Relaxed structures: amorphous SiO2/HfO2 with an oxide layer of 50% Nb and 50% Sr

Each slab has the added oxide between SiO2 below and HfO2 above. Learned potentials melted, quenched and relaxed it. DFT then relaxed only its middle, for up to 12 steps.

A slab (Hf24Nb4O110Si24Sr4), relaxed in r2SCAN:
166
Lattice="10.5 0 0 0 10.5 0 0 0 30" pbc="T T F"
O 3.003 5.303 5.459
O 2.218 7.992 5.492
O 0.328 6.162 5.692
O 0.389 10.054 5.729
O 3.007 0.001 6.022
O 3.948 2.685 6.013
Si 1.937 6.441 5.997
O 8.006 0.011 6.15
O 5.602 4.932 6.239
O 9.13 8.247 6.218
Si 4.059 4.326 6.305
Si 1.809 9.397 6.254
O 8.254 5.712 6.457
Si 9.46 9.825 6.513
Si 9.542 6.713 6.57
Si 3.913 1.186 6.731
O 5.473 0.71 6.887
Si 6.841 5.403 7.236
Si 6.946 0.243 7.393
O 2.064 6.485 7.622
O 3.537 4.511 7.785
O 1.465 8.93 7.817
O 9.767 10.467 8.003
O 6.519 6.773 8.06
O 10.076 6.903 8.097
O 3.166 1.264 8.177
O 7.665 1.368 8.345
O 7.048 4.171 8.292
O 6.835 9.361 8.263
Si 1.074 7.456 8.457
Si 9.141 1.09 9.019
Si 6.793 7.977 9.118
O 5.263 2.32 9.261
O 10.055 2.446 9.255
Si 3.66 4.966 9.334
Si 6.351 3.449 9.513
Si 4.061 1.248 9.561
O 4.598 10.273 9.772
O 5.274 4.779 9.941
O 3.434 6.447 9.867
O 8.057 7.418 10.033
O 1.158 7.513 10.043
O 2.778 3.988 10.237
O 5.601 8.019 10.18
O 9.397 4.96 10.283
O 7.588 3.023 10.434
Si 9.215 3.357 10.393
O 8.915 0.583 10.56
O 3.433 1.677 10.991
Si 8.496 6.154 11.021
Si 2.468 7.223 10.977
Si 4.751 9.174 10.98
O 3.231 8.625 11.297
O 7.108 5.342 11.467
Si 3.245 3.206 11.608
Si 5.517 5.223 11.719
O 9.748 2.78 11.81
Si 9.418 1.125 12.064
O 4.704 3.848 12.115
O 2.101 6.405 12.27
O 5.493 9.607 12.284
O 9.155 6.642 12.36
O 0.115 0.289 12.593
O 5.104 6.453 12.595
O 2.141 3.087 12.694
Sr 7.136 8.131 13.019
Sr 0.492 4.831 13.094
O 8.195 1.221 13.164
Sr 2.254 0.696 13.29
O 4.358 0.862 14.396
Sr 3.39 6.724 14.366
Si 8.263 0.848 14.75
O 8.421 9.699 14.7
O 2.092 4.829 14.931
O 1.642 1.906 15.412
O 9.521 1.54 15.498
O 6.928 1.246 15.569
O 6.886 7.85 15.615
O 9.481 7.513 15.806
O 1.811 7.912 15.908
Si 8.303 8.629 15.924
Nb 5.01 1.257 15.961
Si 0.39 1.503 16.398
O 4.177 2.896 16.419
Hf 2.292 3.616 16.374
O 4.648 6.269 16.436
Nb 0.536 7.219 16.894
O 4.397 10.379 17.039
O 0.572 0.104 17.139
O 0.993 5.416 17.244
Nb 6.098 6.905 17.197
O 7.328 5.553 17.285
O 8.196 9.36 17.316
O 0.556 2.847 17.357
O 10.458 8.158 18.432
O 5.905 8.525 18.577
O 2.585 3.665 18.792
O 9.111 3.335 18.884
Hf 0.353 4.384 18.931
O 2.991 6.162 18.917
O 2.521 8.811 18.889
O 5.997 0.746 18.956
O 2.514 0.836 18.956
O 5.748 3.604 18.992
O 9.384 5.827 19.003
O 5.735 6.051 19.075
Hf 0.847 10.043 19.088
Hf 4.161 10.011 19.063
Hf 7.598 10.01 19.092
O 9.388 0.451 19.167
Hf 7.598 4.686 19.247
Nb 4.128 4.717 19.464
O 7.88 8.425 20.311
Hf 9.684 7.263 20.419
Hf 2.508 7.412 20.426
Hf 9.325 1.993 20.483
Hf 2.393 2.107 20.48
Hf 5.892 2.099 20.498
O 0.611 3.154 20.519
Hf 6.013 7.427 20.507
O 4.314 8.52 20.633
O 0.799 5.923 20.748
O 0.72 8.531 20.718
O 7.593 3.203 20.759
O 4.081 3.318 20.837
O 0.767 0.708 20.896
O 4.201 0.738 20.869
O 7.599 0.68 20.944
O 7.622 5.94 20.897
O 4.217 5.932 21.009
O 2.448 1.834 22.59
O 5.945 1.835 22.586
O 9.447 1.837 22.587
O 2.449 7.082 22.573
O 5.952 7.085 22.572
O 9.455 7.082 22.57
O 2.452 4.553 22.773
O 5.95 4.556 22.765
O 9.45 4.555 22.77
O 2.45 9.807 22.777
O 5.949 9.809 22.781
O 9.452 9.809 22.775
Hf 0.7 0.423 23.069
Hf 4.199 0.424 23.073
Hf 7.701 0.424 23.07
Hf 0.702 5.67 23.053
Hf 4.201 5.671 23.052
Hf 7.701 5.673 23.051
Hf 2.451 3.088 24.171
Hf 5.95 3.091 24.166
Hf 9.448 3.089 24.169
Hf 2.45 8.331 24.161
Hf 5.951 8.333 24.162
Hf 9.452 8.332 24.158
O 0.696 1.789 24.543
O 4.202 1.792 24.547
O 7.698 1.794 24.542
O 0.7 7.034 24.529
O 4.204 7.039 24.524
O 7.703 7.04 24.524
O 0.701 4.232 24.587
O 4.202 4.237 24.587
O 7.697 4.238 24.585
O 0.7 9.476 24.59
O 4.197 9.48 24.596
O 7.703 9.48 24.591

A slab (Hf24Nb4O110Si24Sr4), relaxed in r2SCAN:
166
Lattice="10.5 0 0 0 10.5 0 0 0 29" pbc="T T F"
O 5.545 3.432 5.121
O 0.218 3.483 5.117
O 7.656 1.917 5.19
O 2.867 2.865 5.155
O 0.972 0.906 5.253
O 0.403 8.743 5.31
O 8.999 10.304 5.31
O 10.279 6.094 5.427
O 8.203 4.44 5.526
Si 1.363 2.436 5.644
Si 7.058 3.302 5.738
O 2.228 7.192 5.84
Si 0.024 10.211 5.831
Si 9.795 4.607 5.877
Si 4.264 2.882 6.001
Si 7.805 0.562 6.055
Si 0.621 7.326 6.05
O 6.435 10.212 6.051
O 4.045 9.175 6.3
O 4.459 1.349 6.53
Si 3.308 7.849 6.849
Si 5.028 10.358 6.833
O 4.31 6.599 7.138
O 1.403 2.57 7.265
O 6.815 3.069 7.309
O 4.238 3.925 7.258
O 10.083 4.404 7.489
O 0.079 10.281 7.469
O 8.265 0.832 7.6
O 0.199 7.421 7.635
O 2.075 5.135 7.67
Si 3.682 5.298 7.892
Si 1.043 3.939 8.065
O 2.537 8.238 8.237
O 5.268 10.115 8.412
Si 9.358 0.05 8.521
Si 6.588 3.394 8.833
Si 1.106 7.78 8.98
O 6.226 7.971 9.022
O 8.753 9.107 8.978
O 6.679 4.988 9.212
O 5.233 2.645 9.332
O 3.942 5.625 9.47
O 1.239 3.463 9.579
O 7.76 2.742 9.741
O 9.773 0.93 9.799
Si 7.584 8.353 9.764
Si 5.407 9.389 9.858
O 1.133 6.398 9.963
O 0.78 8.925 10.03
O 4.231 8.353 10.447
Si 7.016 5.72 10.636
O 8.09 6.984 10.572
O 4.651 0.304 10.694
Si 4.856 1.913 10.725
Si 4.243 6.714 10.656
O 6.856 9.473 10.753
Si 1.866 3.104 11.012
O 3.39 2.539 11.134
Si 7.554 2.967 11.324
O 5.655 6.265 11.324
Si 9.998 1.169 11.36
Sr 2.383 9.845 11.444
Si 1.507 6.055 11.529
O 0.986 1.842 11.574
O 7.627 4.569 11.633
O 6.095 2.345 11.739
O 3.051 6.567 11.738
O 1.627 4.434 11.872
O 8.863 2.244 11.962
O 9.983 10.479 12.407
O 0.589 6.631 12.698
Sr 9.402 8.267 12.959
O 2.885 8.826 13.603
Sr 9.14 1.53 14.3
O 6.865 2.102 14.706
O 5.513 9.386 14.804
O 0.206 8.464 14.979
Sr 1.236 6.117 15.126
Nb 3.757 8.722 15.122
O 4.515 6.92 15.215
O 8.29 10.027 15.248
O 10.042 3.664 15.5
O 7.762 4.93 15.591
O 5.1 4.075 15.89
O 0.492 1.144 15.964
O 2.976 10.364 16.038
Nb 6.043 2.484 16.219
Hf 5.872 5.918 16.225
Nb 6.846 9.561 16.162
O 7.155 7.609 16.271
Hf 0.921 9.552 16.345
Si 0.596 2.722 16.387
O 2.38 7.926 16.441
O 2.005 3.487 16.463
O 5.673 0.634 16.765
Nb 8.688 4.372 17.049
O 7.404 2.909 17.495
O 10.148 2.918 17.746
O 9.818 5.842 17.699
O 10.062 8.824 17.73
Hf 3.606 0.492 17.945
O 4.715 6.022 17.9
O 4.59 2.443 17.963
O 7.31 5.644 17.956
O 4.622 9.078 17.955
O 7.427 9.386 18.036
O 2.124 5.717 18.091
Hf 8.335 7.532 18.195
Hf 3.006 3.839 18.336
Hf 3.149 7.525 18.428
O 2.019 9.651 18.426
O 2.113 1.878 18.578
Hf 0.534 5.708 19.519
Hf 0.363 2.403 19.601
Hf 5.944 2.355 19.638
Hf 5.881 5.702 19.62
Hf 0.402 9.165 19.556
Hf 5.934 9.41 19.574
O 6.928 7.528 19.654
O 6.906 0.661 19.805
O 1.667 4.01 19.824
O 1.618 7.49 19.778
O 4.354 0.448 19.89
O 10.11 0.526 19.937
O 6.893 4.015 19.935
O 4.343 4.119 19.947
O 9.58 7.494 19.924
O 9.699 4.09 20.022
O 4.378 7.488 20.058
O 0.289 2.288 21.665
O 5.538 2.287 21.663
O 0.291 5.788 21.666
O 5.541 5.789 21.666
O 0.29 9.287 21.665
O 5.54 9.287 21.666
O 3.011 2.285 21.86
O 8.262 2.285 21.859
O 3.011 5.784 21.861
O 8.262 5.784 21.861
O 3.012 9.283 21.861
O 8.262 9.284 21.861
Hf 4.125 0.534 22.148
Hf 9.375 0.535 22.148
Hf 4.125 4.034 22.149
Hf 9.377 4.034 22.149
Hf 9.376 7.535 22.149
Hf 4.127 7.534 22.15
Hf 1.54 2.283 23.249
Hf 6.789 2.283 23.249
Hf 6.79 9.282 23.249
Hf 1.54 5.783 23.251
Hf 6.79 5.783 23.25
Hf 1.54 9.281 23.25
O 0.244 0.537 23.622
O 5.493 0.538 23.622
O 0.243 4.037 23.623
O 5.494 4.037 23.621
O 0.243 7.538 23.625
O 5.493 7.537 23.624
O 2.685 0.533 23.671
O 7.935 0.532 23.672
O 2.686 4.033 23.674
O 7.936 4.033 23.673
O 2.685 7.531 23.674
O 7.934 7.532 23.673

A slab (Hf24Nb4O110Si24Sr4), relaxed in r2SCAN:
166
Lattice="10.5 0 0 0 10.5 0 0 0 29" pbc="T T F"
O 1.528 5.65 5.049
O 10.086 7.745 5.148
O 7.409 8.107 5.237
O 4.692 8.739 5.19
O 2.846 0.21 5.298
O 0.362 1.265 5.324
O 2.357 2.89 5.25
O 3.949 4.829 5.674
Si 0.961 7.053 5.73
O 2.122 8.178 5.669
O 8.904 10.155 5.718
Si 1.901 1.433 5.812
Si 2.369 4.428 5.804
O 8.444 2.309 5.95
Si 8.849 8.543 5.87
Si 3.306 9.261 5.896
O 6.804 4.389 5.963
Si 5.981 8.136 6
Si 9.491 1.085 6.17
Si 5.364 5.053 6.444
O 5.612 6.641 6.483
Si 8.04 3.655 6.773
O 9.398 4.539 7.025
O 0.579 6.617 7.248
O 1.598 4.3 7.259
O 6.166 9.104 7.308
O 1.927 1.31 7.445
O 8.875 8.168 7.444
O 3.611 9.394 7.496
O 9.86 1.13 7.757
Si 0.256 5.11 7.763
O 5.057 4.369 7.874
O 7.438 3.297 8.25
Si 4.966 9.235 8.387
Si 0.757 1.27 8.561
O 7.585 6.321 8.846
Si 5.968 3.548 8.906
Si 8.404 7.762 8.903
O 5.003 2.377 9.304
O 0.174 5.106 9.367
O 1.111 10.417 9.431
O 5.21 10.454 9.405
O 5.007 8.006 9.48
O 0.586 2.426 9.649
O 9.682 7.457 9.846
O 7.511 8.784 9.8
O 6.347 4.339 10.297
Si 7.246 5.672 10.306
Si 10.038 6.024 10.528
Si 6.149 8.263 10.639
Nb 4.66 1.251 10.797
O 8.651 5.273 11.034
Si 1.638 10.238 10.971
O 3.198 0.022 11.195
Si 0.159 2.276 11.231
O 6.49 6.757 11.19
O 9.107 2.197 11.539
O 1.293 8.772 11.514
O 3.528 2.716 11.56
O 0.737 0.831 11.808
O 6.102 1.445 11.837
O 0.394 6.34 11.82
O 0.963 3.508 11.907
O 6.114 9.165 11.953
O 3.009 5.286 12.145
Si 2.531 3.727 12.325
Sr 8.525 10.268 12.318
Si 0.696 7.744 12.618
Sr 7.42 3.258 12.696
O 4.371 7.497 12.942
Si 3.233 6.429 13.295
O 9.93 8.343 13.367
O 1.857 7.237 13.651
O 2.463 3.483 13.925
Nb 5.844 8.335 13.917
O 7.182 7.196 14.086
O 6.792 10.106 14.203
O 9.003 1.233 14.476
O 3.75 5.649 14.623
O 4.23 2.23 15.062
O 7.006 2.627 15.152
Nb 7.628 0.624 15.55
Nb 3.593 3.971 15.462
Sr 9.211 7.312 15.487
O 5.178 8.38 15.648
Sr 0.586 1.971 15.684
O 8.347 4.769 16.117
O 8.72 9.653 16.098
Si 7.012 3.851 16.168
O 5.511 4.54 16.18
O 2.519 0.579 16.278
O 1.963 4.041 16.333
O 5.399 0.456 16.45
Si 3.989 1.299 16.417
O 3.96 2.609 17.49
Hf 5.063 9.204 17.51
O 7.751 0.999 17.575
O 3.222 8.261 17.662
O 7.043 3.401 17.781
O 0.1 8.605 17.823
O 0.153 0.652 17.898
O 10.436 3.356 17.887
O 10.482 5.913 17.907
O 7.057 8.796 17.954
O 3.521 5.472 18.058
Hf 1.601 4.611 18.248
O 7.028 5.916 18.166
Hf 1.832 9.823 18.201
Hf 8.905 9.82 18.164
O 3.749 0.148 18.336
Hf 8.817 4.658 18.31
Hf 5.355 4.667 18.391
Hf 7.111 1.898 19.418
Hf 3.445 7.17 19.424
O 5.138 8.303 19.413
Hf 3.732 1.784 19.502
Hf 0.071 1.974 19.451
O 1.957 3.069 19.451
Hf 0.05 7.304 19.479
Hf 7.006 7.402 19.513
O 5.334 3.162 19.674
O 8.752 3.158 19.702
O 1.808 8.422 19.745
O 8.831 8.407 19.69
O 1.791 0.614 19.896
O 8.838 0.613 19.891
O 1.726 5.873 19.905
O 8.896 5.888 19.945
O 5.528 0.692 19.959
O 5.264 5.908 19.981
O 0.085 1.797 21.596
O 3.586 1.796 21.598
O 7.089 1.798 21.597
O 0.088 7.045 21.596
O 3.587 7.046 21.593
O 7.087 7.048 21.595
O 0.091 4.519 21.792
O 3.589 4.519 21.793
O 7.089 4.521 21.791
O 0.093 9.77 21.794
O 3.59 9.769 21.793
O 7.089 9.771 21.792
Hf 1.842 0.384 22.083
Hf 5.339 0.385 22.082
Hf 8.841 0.384 22.08
Hf 1.84 5.634 22.08
Hf 5.339 5.634 22.079
Hf 8.84 5.634 22.078
Hf 0.09 3.047 23.181
Hf 3.59 3.049 23.182
Hf 7.09 3.049 23.181
Hf 0.091 8.297 23.18
Hf 3.589 8.296 23.18
Hf 7.088 8.298 23.18
O 1.841 7.005 23.55
O 1.837 1.756 23.552
O 5.339 1.756 23.552
O 8.84 1.752 23.553
O 1.84 4.197 23.61
O 5.34 4.196 23.607
O 8.84 4.194 23.603
O 5.338 7.005 23.55
O 8.838 7.002 23.55
O 1.84 9.446 23.612
O 5.339 9.445 23.608
O 8.84 9.442 23.603

A slab (Hf24Nb4O110Si24Sr4), relaxed in r2SCAN:
166
Lattice="10.5 0 0 0 10.5 0 0 0 29" pbc="T T F"
O 2.196 9.582 5.059
O 3.457 1.497 5.198
O 4.907 9.695 5.217
O 2.229 6.995 5.344
O 3.56 4.339 5.441
O 10.252 8.343 5.574
Si 3.481 10.419 5.629
Si 1.383 8.343 5.778
O 7.583 8.795 5.829
Si 3.714 2.834 6.128
Si 2.72 5.62 6.108
O 10.402 2.577 6.339
Si 6.082 9.27 6.294
O 9.355 0.16 6.414
O 1.267 4.969 6.428
Si 9.071 9.065 6.485
O 5.261 2.635 6.648
O 6.335 0.138 7.109
Si 0.986 3.529 7.102
Si 9.438 1.567 7.195
O 2.467 2.821 7.225
O 5.471 8.047 7.157
O 7.912 2.169 7.347
O 3.37 10.364 7.269
O 3.667 6.087 7.354
O 1.453 8.596 7.384
Si 6.341 1.71 7.464
O 9.073 8.654 8.073
Si 4.519 7.212 8.166
Si 2.511 9.425 8.287
O 0.241 3.894 8.476
O 10.253 1.353 8.589
O 9.43 6.233 8.814
O 3.45 8.221 8.877
O 6.079 2.212 9.03
Si 9.131 7.674 9.345
O 8.238 3.879 9.354
Si 9.65 4.716 9.379
O 5.435 6.813 9.448
O 2.117 10.264 9.668
Si 7.372 2.629 9.939
O 8.165 1.213 10.022
Si 9.757 1.113 10.082
O 7.774 7.686 10.191
O 10.371 7.968 10.316
O 10.497 2.393 10.724
Si 6.258 7.532 10.674
O 10.076 4.936 10.914
O 10.082 10.346 10.979
O 5.939 9.068 11.19
Si 2.266 10.342 11.324
O 7.17 2.935 11.525
Si 10.446 8.881 11.627
O 3.776 10.197 11.81
O 5.996 6.592 11.962
O 1.519 9.074 12.03
O 1.691 1.146 12.137
Si 0.557 2.292 12.22
Si 5.158 9.709 12.459
O 0.802 6.668 12.613
Si 8.133 3.058 12.824
O 1.196 3.664 12.769
Nb 10.447 5.139 12.804
O 9.431 8.594 12.813
O 9.563 2.136 13.007
O 8.512 4.587 13.116
O 5.675 0.455 13.36
O 4.982 8.424 13.527
Si 5.853 6.921 13.567
Sr 2.67 7.204 13.973
O 7.275 2.473 14.058
O 7.355 7.108 14.133
O 4.551 2.77 14.249
O 4.91 5.858 14.304
Si 5.807 1.785 14.387
O 10.439 5.293 14.749
Nb 8.808 8.392 14.659
O 7.772 9.754 14.995
O 0.041 9.576 15.208
Sr 9.136 1.163 15.493
O 2.468 5.482 15.537
Hf 4.056 4.192 15.633
O 2.073 3.063 15.836
Sr 7.85 5.095 15.8
O 6.023 1.273 15.886
Sr 4.61 9.804 15.938
O 2.339 8.269 16.069
O 9.25 7.385 16.151
O 2.247 0.282 16.322
O 9.724 3.397 16.303
Nb 0.895 4.556 16.268
Si 1.266 9.492 16.274
O 5.834 3.922 16.449
O 5.856 7.791 16.467
Hf 2.352 1.963 17.643
O 0.806 6.096 17.634
O 3.636 3.752 17.695
O 0.359 1.087 17.761
O 4.276 1.223 17.812
O 7.891 1.226 17.786
Hf 6.108 2.353 17.831
O 0.655 8.952 17.772
O 4.181 6.422 17.938
O 7.595 6.406 17.963
O 0.868 3.572 18.11
O 7.798 3.707 18.068
O 4.174 8.948 18.126
O 7.696 8.893 18.093
Hf 2.539 7.596 18.229
Nb 5.911 7.601 18.249
Hf 9.299 7.613 18.212
Hf 9.471 2.501 18.378
Hf 4.105 4.879 19.41
O 2.365 0.905 19.458
O 6.016 0.957 19.536
Hf 7.612 5.05 19.522
Hf 0.618 10.315 19.48
Hf 4.227 10.426 19.495
Hf 7.708 10.352 19.475
Hf 0.794 5.005 19.568
O 9.487 6.157 19.582
O 5.815 3.629 19.719
O 2.403 6.223 19.699
O 5.871 6.164 19.698
O 9.427 0.975 19.839
O 2.302 8.876 19.87
O 5.929 8.927 19.905
O 9.53 8.893 19.874
O 2.46 3.718 20.047
O 9.493 3.695 20
O 0.677 4.813 21.607
O 4.176 4.812 21.608
O 7.679 4.814 21.608
O 0.677 10.062 21.589
O 4.174 10.06 21.589
O 7.676 10.061 21.591
O 0.679 2.29 21.798
O 4.181 2.288 21.797
O 7.68 2.29 21.799
O 0.677 7.535 21.79
O 4.178 7.536 21.792
O 7.678 7.535 21.791
Hf 2.43 3.404 22.094
Hf 5.929 3.404 22.094
Hf 9.429 3.406 22.093
Hf 2.428 8.653 22.074
Hf 5.929 8.652 22.073
Hf 9.429 8.651 22.074
Hf 0.679 0.815 23.177
Hf 4.179 0.814 23.177
Hf 7.68 0.815 23.178
Hf 0.678 6.071 23.187
Hf 4.178 6.072 23.188
Hf 7.678 6.072 23.188
O 2.429 10.027 23.542
O 5.927 10.026 23.541
O 9.431 10.025 23.542
O 2.43 1.965 23.613
O 5.931 1.964 23.616
O 9.429 1.964 23.616
O 2.426 4.78 23.562
O 5.928 4.78 23.562
O 9.427 4.78 23.563
O 2.427 7.221 23.607
O 5.928 7.222 23.609
O 9.428 7.221 23.609

A slab (Hf24Nb4O110Si24Sr4), relaxed in r2SCAN:
166
Lattice="10.5 0 0 0 10.5 0 0 0 29" pbc="T T F"
O 2.8 1.732 5.002
O 3.78 4.45 5.095
O 2.109 9.531 5.234
O 5.702 6.305 5.35
O 2.849 6.98 5.427
Si 4.111 5.93 5.746
Si 3.501 2.99 5.784
O 8.087 7.658 5.82
Si 2.239 0.499 5.932
O 0.204 7.961 6.132
Si 1.842 8.138 6.076
O 8.111 5.045 6.223
Si 7.133 6.383 6.222
O 4.866 2.257 6.274
O 9.102 10.183 6.338
O 0.777 1.049 6.359
O 8.94 2.442 6.647
Si 9.228 8.556 6.59
Si 9.775 1.052 6.947
O 2.535 3.349 7.049
O 3.264 0.193 7.214
Si 8.142 3.76 7.248
O 4.159 5.885 7.37
O 6.579 3.515 7.526
O 2.259 8.384 7.645
Si 5.511 2.351 7.748
O 6.653 6.576 7.764
O 4.837 8.443 7.778
Si 3.508 9.333 8.108
Si 5.133 6.892 8.213
O 8.918 8.432 8.18
O 6.283 1.079 8.394
O 9.939 0.973 8.566
Si 2.794 3.078 8.618
O 4.367 2.756 8.817
O 8.663 4.085 8.759
O 1.837 1.888 9.155
O 2.382 4.385 9.432
O 3.694 9.806 9.624
O 4.792 6.712 9.748
Si 8.598 8.647 9.736
Si 0.449 1.405 9.826
Si 6.923 0.874 9.872
O 8.044 10.201 10.045
Si 7.656 3.887 10.059
O 6.143 4.518 10.069
O 7.55 2.29 10.194
O 7.323 7.775 10.215
O 9.935 8.274 10.549
O 1.235 6.164 10.797
O 0.832 0.254 10.917
O 5.671 0.642 10.906
O 10.322 2.533 10.852
Si 2.278 4.953 10.937
Si 5.218 5.606 10.854
Si 4.493 10.008 11.006
O 1.928 8.504 11.361
O 8.236 4.418 11.463
O 3.809 5.129 11.464
Si 0.621 7.518 11.466
O 5.242 8.744 11.629
Si 6.622 7.858 11.708
O 1.701 3.886 12.001
O 6.085 6.341 12.003
Si 1.823 9.983 12.017
O 3.384 0.079 12.054
Si 0.387 3.046 12.319
O 7.948 2.03 12.845
O 7.669 8.353 12.768
Si 8.245 3.582 12.881
O 0.045 7.335 12.912
Sr 9.252 10.299 13.022
O 9.831 3.972 13.246
O 0.56 1.907 13.436
O 1.246 9.906 13.478
Sr 5.665 1.549 13.682
O 3.772 3.085 13.923
O 7.338 4.327 14.004
Sr 8.73 6.594 14.055
O 7.29 10.332 14.527
Hf 0.337 2.687 15.324
Sr 2.812 9.642 15.333
O 1.666 4.119 15.413
Nb 3.585 3.918 15.463
O 4.514 5.53 15.466
O 5.279 8.162 15.703
O 5.078 0.335 15.875
O 8.775 2.483 15.87
O 5.465 2.979 15.864
Nb 6.721 9.39 15.933
O 1.499 1.269 15.972
Hf 7.33 3.958 16.007
O 8.223 8.208 16.037
O 8.6 5.468 16.27
O 2.589 7.573 16.662
Hf 4.893 6.731 17.121
O 3.365 2.795 17.317
Hf 5.142 1.654 17.381
O 6.394 5.235 17.499
O 7.122 0.083 17.555
O 0.05 2.798 17.599
O 0.347 5.44 17.65
O 7.024 2.683 17.743
Hf 8.542 6.904 17.727
O 3.362 0.215 17.834
O 3.31 5.5 17.829
O 10.407 7.86 17.765
O 10.399 0.261 17.858
Hf 1.664 1.517 18.011
Hf 8.8 1.641 17.994
Nb 1.641 6.768 18.029
O 6.633 7.846 18.011
O 4.216 8.061 18.682
Hf 0.002 4.2 19.198
Hf 10.394 9.328 19.241
O 5.097 2.872 19.259
Hf 3.512 4.128 19.28
Hf 6.801 4.179 19.259
Hf 7.018 9.426 19.287
Nb 3.402 9.53 19.331
O 1.75 3.022 19.428
O 8.787 3.026 19.434
O 8.575 5.543 19.444
O 1.742 8.308 19.357
O 8.66 8.283 19.45
O 1.676 0.255 19.739
O 8.577 0.304 19.699
O 5.173 10.457 19.712
O 5.176 5.406 19.802
O 1.656 5.596 19.775
O 6.909 4.349 21.378
O 3.409 4.35 21.376
O 10.408 4.351 21.38
O 3.409 9.599 21.377
O 6.908 9.6 21.378
O 10.407 9.601 21.376
O 3.409 1.626 21.573
O 6.909 1.627 21.574
O 10.408 1.628 21.574
O 3.409 6.877 21.574
O 6.91 6.876 21.574
O 10.41 6.879 21.57
Hf 1.658 0.515 21.859
Hf 5.159 0.514 21.861
Hf 8.658 0.515 21.861
Hf 1.658 5.765 21.862
Hf 5.159 5.765 21.862
Hf 8.659 5.764 21.861
Hf 3.409 3.1 22.96
Hf 6.909 3.102 22.962
Hf 10.409 3.1 22.962
Hf 6.91 8.349 22.961
Hf 10.409 8.349 22.96
Hf 3.409 8.35 22.961
O 1.662 4.395 23.334
O 5.155 4.395 23.335
O 8.655 4.396 23.336
O 1.657 9.645 23.332
O 5.158 9.644 23.334
O 8.657 9.645 23.334
O 1.658 1.954 23.384
O 5.159 1.954 23.386
O 8.659 1.956 23.386
O 1.658 7.204 23.386
O 5.16 7.204 23.386
O 8.661 7.204 23.386
